Relaxed surfaces of UTh2Sm2O10 (R-3m)

Miller indices refer to the conventional cell with roughly a = 3.9 Å, c = 47.4 Å. A slab's termination, or an adsorbate's site, needn't be the most stable one. Unless it was free, the lattice is the bulk crystal's, which may come from another functional.

A (01-15) slab with H added as an adsorbate (1 H, 60 O, 12 Sm, 12 Th and 6 U atoms, net moment 1 μB), relaxed in r2SCAN with the first 30 atoms held:
91
Lattice="7.8335 0 0 1.9584 16.7102 0 0 0 23.7704" pbc="T T F"
O 1.947 5.553 6.642
O 5.864 5.553 6.642
O 3.731 15.13 6.566
O 7.65 15.13 6.567
O 3.883 2.093 6.702
O 7.8 2.093 6.702
O 3.93 8.932 6.719
O 7.846 8.931 6.718
O 2.022 12.596 6.738
O 5.938 12.596 6.74
Sm 1.92 1.127 7.411
Sm 5.837 1.126 7.411
Th 3.897 4.378 7.414
Th 7.813 4.378 7.414
Th 1.959 7.78 7.468
Th 5.876 7.78 7.468
U 2.014 14.383 7.478
U 5.933 14.383 7.478
Sm 3.939 11.032 7.599
Sm 7.856 11.032 7.598
O 5.809 16.225 8.092
O 9.725 16.225 8.094
O 1.934 3.283 8.234
O 5.851 3.283 8.234
O 3.909 6.645 8.27
O 7.825 6.645 8.27
O 1.98 10.141 8.367
O 5.898 10.14 8.368
O 3.99 13.452 8.412
O 7.909 13.45 8.411
O 1.948 0.92 9.727
O 5.863 0.917 9.714
O 3.891 4.354 9.802
O 7.819 4.354 9.802
O 1.946 7.75 9.843
O 5.862 7.758 9.836
O 2.014 14.199 9.794
O 5.936 14.198 9.793
O 3.947 11.324 9.987
O 7.864 11.328 9.992
Th 1.945 3.178 10.597
Th 5.861 3.198 10.571
U 3.972 13.261 10.622
U 7.892 13.274 10.631
Sm 1.961 16.585 10.576
Sm 5.881 16.582 10.577
Th 3.902 6.642 10.666
Th 7.818 6.639 10.666
Sm 5.879 9.949 10.693
Sm 1.956 9.95 10.695
O 3.949 15.212 11.299
O 7.867 15.25 11.335
O 3.927 2.074 11.449
O 7.801 2.074 11.447
O 1.937 5.424 11.509
O 5.854 5.473 11.479
O 2.022 12.343 11.516
O 5.928 12.344 11.517
O 3.903 8.909 11.559
O 7.817 8.903 11.556
O 3.996 13.105 12.902
O 7.907 13.094 12.892
O 5.867 3.189 13.01
O 3.885 6.545 13.047
O 7.811 6.544 13.047
O 2.047 16.467 12.981
O 5.842 16.463 12.979
O 1.951 3.05 13.069
O 1.879 10.278 13.174
O 5.812 10.297 13.183
Sm 3.944 15.361 13.622
Sm 7.865 15.495 13.655
Th 3.984 2.085 13.778
Th 7.765 2.089 13.779
U 2.002 12.137 13.782
U 5.952 12.15 13.772
Th 1.937 5.466 13.863
Th 5.852 5.503 13.853
Sm 3.865 8.728 13.851
Sm 7.799 8.723 13.851
O 2.012 13.952 14.528
O 5.953 13.954 14.527
O 5.887 0.929 14.565
O 3.912 4.271 14.627
O 7.816 4.274 14.629
O 1.922 7.713 14.579
O 5.837 7.742 14.569
O 3.698 11.368 14.699
O 7.66 11.375 14.699
O 1.974 0.795 14.951
H 1.971 0.764 15.914

A (01-15) slab with H added as an adsorbate (1 H, 60 O, 12 Sm, 12 Th and 6 U atoms, net moment 1 μB), relaxed in r2SCAN with the first 30 atoms held:
91
Lattice="7.8335 0 0 1.9584 16.7102 0 0 0 23.7704" pbc="T T F"
O 1.947 5.553 6.642
O 5.864 5.553 6.642
O 3.731 15.13 6.566
O 7.65 15.13 6.567
O 3.883 2.093 6.702
O 7.8 2.093 6.702
O 3.93 8.932 6.719
O 7.846 8.931 6.718
O 2.022 12.596 6.738
O 5.938 12.596 6.74
Sm 1.92 1.127 7.411
Sm 5.837 1.126 7.411
Th 3.897 4.378 7.414
Th 7.813 4.378 7.414
Th 1.959 7.78 7.468
Th 5.876 7.78 7.468
U 2.014 14.383 7.478
U 5.933 14.383 7.478
Sm 3.939 11.032 7.599
Sm 7.856 11.032 7.598
O 5.809 16.225 8.092
O 9.725 16.225 8.094
O 1.934 3.283 8.234
O 5.851 3.283 8.234
O 3.909 6.645 8.27
O 7.825 6.645 8.27
O 1.98 10.141 8.367
O 5.898 10.14 8.368
O 3.99 13.452 8.412
O 7.909 13.45 8.411
O 1.948 0.891 9.722
O 5.859 0.904 9.718
O 3.9 4.355 9.801
O 7.818 4.359 9.801
O 1.948 7.772 9.839
O 5.872 7.767 9.832
O 2.018 14.185 9.773
O 5.928 14.173 9.782
O 3.93 11.355 9.999
O 7.859 11.364 9.997
Th 1.947 3.192 10.602
Th 5.863 3.194 10.602
U 3.953 13.248 10.648
U 7.884 13.282 10.618
Sm 1.954 16.61 10.56
Sm 5.876 16.6 10.573
Th 3.908 6.63 10.665
Th 7.827 6.629 10.666
Sm 1.964 9.935 10.722
Sm 5.881 9.927 10.703
O 3.944 15.13 11.314
O 7.868 15.195 11.261
O 3.907 2.056 11.44
O 7.823 2.066 11.432
O 1.948 5.466 11.469
O 5.864 5.471 11.47
O 3.921 8.912 11.548
O 1.987 12.398 11.473
O 5.895 12.364 11.472
O 7.828 8.933 11.564
O 7.834 13.128 12.832
O 3.978 12.986 12.948
O 1.984 16.422 12.896
O 5.879 16.393 12.913
O 1.953 3.177 13.003
O 5.869 3.183 13.001
O 3.904 6.531 13.04
O 7.826 6.541 13.037
O 1.986 10.315 13.206
O 5.819 10.335 13.179
Sm 3.912 15.502 13.697
Sm 7.865 15.516 13.667
Th 3.916 2.038 13.804
Th 7.834 2.045 13.801
U 1.917 12.192 13.811
U 5.971 12.181 13.767
Th 1.949 5.437 13.858
Th 5.868 5.441 13.855
Sm 3.899 8.673 13.855
Sm 7.83 8.692 13.858
O 1.947 14.015 14.542
O 1.963 0.89 14.57
O 5.886 0.902 14.556
O 3.912 4.265 14.634
O 7.827 4.272 14.633
O 1.944 7.719 14.586
O 5.869 7.733 14.572
O 5.939 13.939 14.565
O 7.706 11.428 14.702
O 3.946 11.278 15.033
H 3.989 11.421 15.984

A (01-15) slab with H added as an adsorbate (1 H, 60 O, 12 Sm, 12 Th and 6 U atoms, net moment 1 μB), relaxed in r2SCAN with the first 30 atoms held:
91
Lattice="7.8335 0 0 1.9584 16.7102 0 0 0 23.7704" pbc="T T F"
O 1.947 5.553 6.642
O 5.864 5.553 6.642
O 3.731 15.13 6.566
O 7.65 15.13 6.567
O 3.883 2.093 6.702
O 7.8 2.093 6.702
O 3.93 8.932 6.719
O 7.846 8.931 6.718
O 2.022 12.596 6.738
O 5.938 12.596 6.74
Sm 1.92 1.127 7.411
Sm 5.837 1.126 7.411
Th 3.897 4.378 7.414
Th 7.813 4.378 7.414
Th 1.959 7.78 7.468
Th 5.876 7.78 7.468
U 2.014 14.383 7.478
U 5.933 14.383 7.478
Sm 3.939 11.032 7.599
Sm 7.856 11.032 7.598
O 5.809 16.225 8.092
O 9.725 16.225 8.094
O 1.934 3.283 8.234
O 5.851 3.283 8.234
O 3.909 6.645 8.27
O 7.825 6.645 8.27
O 1.98 10.141 8.367
O 5.898 10.14 8.368
O 3.99 13.452 8.412
O 7.909 13.45 8.411
O 1.946 0.914 9.713
O 5.864 0.921 9.72
O 3.909 4.362 9.816
O 7.802 4.361 9.816
O 1.945 7.758 9.847
O 5.862 7.752 9.836
O 2.017 14.184 9.795
O 5.932 14.189 9.789
O 3.945 11.329 9.985
O 7.867 11.327 9.987
Th 1.944 3.171 10.587
Th 5.861 3.178 10.603
U 3.976 13.275 10.628
U 7.89 13.272 10.63
Sm 1.961 16.575 10.571
Sm 5.88 16.577 10.569
Th 3.896 6.644 10.673
Th 7.824 6.645 10.674
Sm 1.959 9.963 10.681
Sm 5.876 9.961 10.668
O 3.95 15.216 11.303
O 7.864 15.214 11.303
O 3.904 2.055 11.448
O 7.825 2.052 11.45
O 1.936 5.44 11.476
O 5.855 5.512 11.54
O 3.911 8.92 11.543
O 7.807 8.919 11.544
O 2.022 12.33 11.529
O 5.935 12.34 11.518
O 4.002 13.084 12.901
O 7.91 13.08 12.906
O 1.98 16.408 12.938
O 5.904 16.414 12.933
O 1.951 3.177 13.015
O 5.868 3.187 13.011
O 3.788 6.608 13.099
O 7.905 6.61 13.104
O 5.81 10.259 13.146
O 1.886 10.256 13.175
Sm 3.945 15.489 13.665
Sm 7.855 15.477 13.663
Th 3.931 2.007 13.801
Th 7.824 2.004 13.802
Th 1.938 5.341 13.823
Sm 3.951 8.816 13.807
Sm 7.699 8.82 13.807
U 2.031 12.133 13.762
U 5.936 12.156 13.765
Th 5.856 5.457 13.862
O 2.037 13.904 14.543
O 5.942 13.937 14.546
O 1.974 0.9 14.561
O 5.889 0.895 14.568
O 3.913 4.289 14.627
O 7.815 4.286 14.628
O 5.832 7.766 14.553
O 3.754 11.316 14.67
O 7.612 11.321 14.687
O 1.916 7.894 14.934
H 1.921 7.963 15.894

A (01-15) slab with H added as an adsorbate (1 H, 60 O, 12 Sm, 12 Th and 6 U atoms, net moment 1 μB), relaxed in r2SCAN with the first 30 atoms held:
91
Lattice="7.8335 0 0 1.9584 16.7102 0 0 0 23.7704" pbc="T T F"
O 1.947 5.553 6.642
O 5.864 5.553 6.642
O 3.731 15.13 6.566
O 7.65 15.13 6.567
O 3.883 2.093 6.702
O 7.8 2.093 6.702
O 3.93 8.932 6.719
O 7.846 8.931 6.718
O 2.022 12.596 6.738
O 5.938 12.596 6.74
Sm 1.92 1.127 7.411
Sm 5.837 1.126 7.411
Th 3.897 4.378 7.414
Th 7.813 4.378 7.414
Th 1.959 7.78 7.468
Th 5.876 7.78 7.468
U 2.014 14.383 7.478
U 5.933 14.383 7.478
Sm 3.939 11.032 7.599
Sm 7.856 11.032 7.598
O 5.809 16.225 8.092
O 9.725 16.225 8.094
O 1.934 3.283 8.234
O 5.851 3.283 8.234
O 3.909 6.645 8.27
O 7.825 6.645 8.27
O 1.98 10.141 8.367
O 5.898 10.14 8.368
O 3.99 13.452 8.412
O 7.909 13.45 8.411
O 1.958 0.928 9.725
O 5.852 0.928 9.724
O 3.897 4.348 9.807
O 7.814 4.351 9.823
O 1.94 7.763 9.827
O 5.868 7.763 9.828
O 2.019 14.191 9.787
O 5.93 14.2 9.791
O 3.949 11.323 9.988
O 7.864 11.313 9.993
Th 1.941 3.19 10.604
Th 5.864 3.19 10.605
Th 3.901 6.656 10.638
U 3.976 13.268 10.629
U 7.89 13.267 10.63
Sm 1.963 16.563 10.554
Sm 5.879 16.578 10.572
Th 7.818 6.638 10.663
Sm 1.958 9.957 10.687
Sm 5.88 9.957 10.689
O 3.947 15.22 11.305
O 7.868 15.222 11.305
O 7.822 2.028 11.443
O 3.906 2.091 11.498
O 1.956 5.489 11.476
O 5.836 5.488 11.477
O 3.9 8.914 11.55
O 2.023 12.342 11.511
O 5.933 12.342 11.509
O 7.819 8.866 11.574
O 3.998 13.086 12.893
O 7.912 13.085 12.895
O 1.985 16.407 12.944
O 5.901 16.428 12.931
O 3.889 6.569 13.038
O 1.863 3.228 13.059
O 5.953 3.227 13.062
O 7.806 6.452 13.096
O 1.873 10.287 13.162
O 5.819 10.28 13.156
Sm 3.966 15.455 13.655
Sm 7.837 15.456 13.653
Th 7.838 1.911 13.766
Th 3.921 2.033 13.814
Th 2.001 5.515 13.828
Th 5.786 5.515 13.829
Sm 3.872 8.792 13.84
U 2.022 12.142 13.769
U 5.941 12.14 13.77
Sm 7.787 8.727 13.852
O 2.033 13.923 14.538
O 5.942 13.943 14.528
O 1.985 0.895 14.557
O 5.88 0.893 14.558
O 3.902 4.314 14.628
O 1.932 7.743 14.557
O 5.824 7.742 14.559
O 3.735 11.322 14.672
O 7.629 11.346 14.695
O 7.82 4.286 15.043
H 7.819 4.254 16.004

A (01-15) slab (60 O, 12 Sm, 12 Th and 6 U atoms), relaxed in r2SCAN with the first 30 atoms held:
90
Lattice="7.8335 0 0 1.9584 16.7102 0 0 0 23.7704" pbc="T T F"
O 1.947 5.553 6.642
O 5.864 5.553 6.642
O 3.731 15.13 6.566
O 7.65 15.13 6.567
O 3.883 2.093 6.702
O 7.8 2.093 6.702
O 3.93 8.932 6.719
O 7.846 8.931 6.718
O 2.022 12.596 6.738
O 5.938 12.596 6.74
Sm 1.92 1.127 7.411
Sm 5.837 1.126 7.411
Th 3.897 4.378 7.414
Th 7.813 4.378 7.414
Th 1.959 7.78 7.468
Th 5.876 7.78 7.468
U 2.014 14.383 7.478
U 5.933 14.383 7.478
Sm 3.939 11.032 7.599
Sm 7.856 11.032 7.598
O 5.809 16.225 8.092
O 9.725 16.225 8.094
O 1.934 3.283 8.234
O 5.851 3.283 8.234
O 3.909 6.645 8.27
O 7.825 6.645 8.27
O 1.98 10.141 8.367
O 5.898 10.14 8.368
O 3.99 13.452 8.412
O 7.909 13.45 8.411
O 1.945 0.899 9.718
O 5.862 0.899 9.718
O 3.897 4.357 9.801
O 7.814 4.356 9.801
O 1.946 7.769 9.833
O 5.862 7.769 9.833
O 2.015 14.168 9.784
O 5.933 14.169 9.781
O 3.95 11.364 9.999
O 7.867 11.365 9.999
Th 1.944 3.196 10.602
Th 5.861 3.196 10.603
U 3.976 13.268 10.636
U 7.893 13.268 10.636
Sm 1.958 16.608 10.565
Sm 5.875 16.608 10.564
Th 3.902 6.631 10.668
Th 7.818 6.631 10.668
Sm 1.957 9.928 10.706
Sm 5.875 9.928 10.707
O 3.951 15.171 11.273
O 7.866 15.171 11.274
O 3.904 2.058 11.437
O 7.821 2.058 11.437
O 1.938 5.47 11.468
O 5.855 5.47 11.468
O 2.015 12.367 11.49
O 5.931 12.369 11.49
O 3.902 8.926 11.553
O 7.819 8.927 11.553
O 3.991 13.085 12.863
O 7.908 13.086 12.863
O 1.981 16.398 12.902
O 5.898 16.399 12.902
O 1.95 3.181 13
O 5.867 3.182 13
O 3.891 6.543 13.035
O 7.808 6.543 13.036
O 1.887 10.31 13.18
O 5.804 10.311 13.179
Sm 3.938 15.505 13.671
Sm 7.855 15.505 13.672
Th 3.917 2.046 13.802
Th 7.833 2.047 13.803
U 2.012 12.153 13.795
U 5.928 12.154 13.795
Th 1.938 5.448 13.856
Th 5.854 5.448 13.857
Sm 3.878 8.699 13.86
Sm 7.795 8.699 13.86
O 2.02 13.943 14.531
O 5.936 13.943 14.532
O 1.971 0.895 14.552
O 5.888 0.896 14.552
O 3.906 4.273 14.628
O 7.822 4.273 14.628
O 1.923 7.732 14.57
O 5.84 7.732 14.569
O 3.724 11.405 14.707
O 7.64 11.406 14.709
